Relaxed point defects in ScIn3S6 (R3)

Each is one defect in a periodic cell, named by the atoms that it adds and removes. Nearby atoms may have rearranged, and its site needn't be the most stable one. Unless it was free, the lattice is the bulk crystal's, which may come from another functional.

In in place of one S atom (In16S29Sc5, charge +4, atomic moments summing to 0.6 μB), loosely relaxed in r2SCAN:
50
Lattice="0 -7.586 -5.8979 9.8546 -5.6895 0 -3.2849 -9.4826 5.8979" pbc="T T T"
In 6.611 -11.254 -5.746
S 7.835 -13.37 -4.25
S 4.263 -11.479 -4.208
S 1.039 -9.186 -4.149
In 6.538 -15.214 -2.954
In 3.323 -9.391 -3.01
In 6.634 -11.422 -2.903
In 0.348 -3.825 -2.783
In 3.211 -13.16 -2.371
In 0.072 -7.654 -2.264
In 6.603 -7.367 -2.178
S 5.554 -9.555 -1.431
S 1.961 -15.038 -1.255
S 5.592 -13.214 -1.333
S 8.747 -11.24 -1.344
S 8.929 -7.765 -1.255
S 5.446 -5.359 -1.337
S -0.98 -13.395 -1.203
S 2.279 -11.088 -1.234
S -1.334 -9.49 -1.205
S 2.408 -7.712 -1.211
S 5.539 -16.84 -1.104
S 2.109 -3.711 -1.028
Sc 3.165 -16.842 -0.195
Sc 0.015 -11.367 -0.07
Sc 3.31 -5.704 0.031
Sc 6.577 -11.356 0.248
In 6.694 -15.253 0.73
In 0.007 -15.162 0.692
In 3.125 -9.422 0.71
In 0.035 -3.669 0.781
S 1.256 -5.703 1.637
S 1.471 -17.084 1.726
S 4.326 -15.429 1.676
S 1.002 -13.044 1.71
S 4.58 -11.246 1.746
S 0.858 -9.607 1.709
S 4.303 -7.383 1.724
S -2.324 -15.334 1.762
S 7.516 -13.106 1.765
S -1.909 -11.464 1.758
S 7.59 -9.643 1.777
In 3.33 -13.261 2.623
In -0.06 -7.526 2.916
In 0.053 -11.305 3.62
In 6.582 -11.298 3.713
S 5.345 -13.359 4.526
S 2.435 -11.339 4.525
S -0.976 -9.252 4.747
Sc -3.239 -9.448 5.854

In in place of one S atom (In16S29Sc5, charge -2, atomic moments summing to 0.6 μB), loosely relaxed in r2SCAN:
50
Lattice="0 -7.586 -5.8979 9.8546 -5.6895 0 -3.2849 -9.4826 5.8979" pbc="T T T"
Sc 0.044 -7.567 -5.826
In 6.525 -11.508 -5.272
S 4.133 -11.562 -4.151
S 7.91 -13.41 -4.12
S 1.036 -9.31 -4.091
S 1.054 -5.937 -4.132
In 6.57 -15.224 -2.964
In 3.3 -9.41 -2.972
In 3.295 -13.2 -2.312
In -0.045 -7.584 -2.254
In 6.674 -7.587 -2.141
S 1.96 -15.095 -1.274
S 5.515 -16.935 -1.154
S -1.006 -13.412 -1.206
S 5.601 -13.396 -1.23
S 2.207 -11.192 -1.214
S -1.295 -9.542 -1.175
S 2.281 -7.679 -1.209
S 5.522 -5.515 -1.193
S 2.077 -3.812 -1.2
S 8.771 -11.24 -1.117
S 5.179 -9.511 -1.088
S 9.033 -7.659 -1.038
Sc 3.139 -16.963 -0.16
Sc 0.022 -11.392 -0.003
Sc 6.556 -11.389 0.012
Sc 3.271 -5.702 0.034
In -0.019 -15.21 0.625
In 6.557 -15.164 0.637
In 3.283 -9.482 0.655
In -0.009 -3.766 0.651
S 4.252 -15.335 1.632
S 1.328 -17.057 1.682
S 1.01 -13.106 1.711
S 7.544 -13.095 1.726
S 4.599 -11.412 1.749
S -1.848 -11.291 1.725
S 0.992 -9.613 1.672
S 1.248 -5.716 1.692
In 4.3 -18.818 1.838
S 7.533 -9.703 1.761
S 4.284 -7.382 1.764
In 3.311 -13.305 2.866
In -3.078 -13.227 2.924
In -0.051 -7.571 2.873
In 6.536 -11.416 3.633
In 0.052 -11.341 3.583
S 5.339 -13.413 4.607
S 2.321 -11.475 4.576
S -1.017 -9.293 4.654
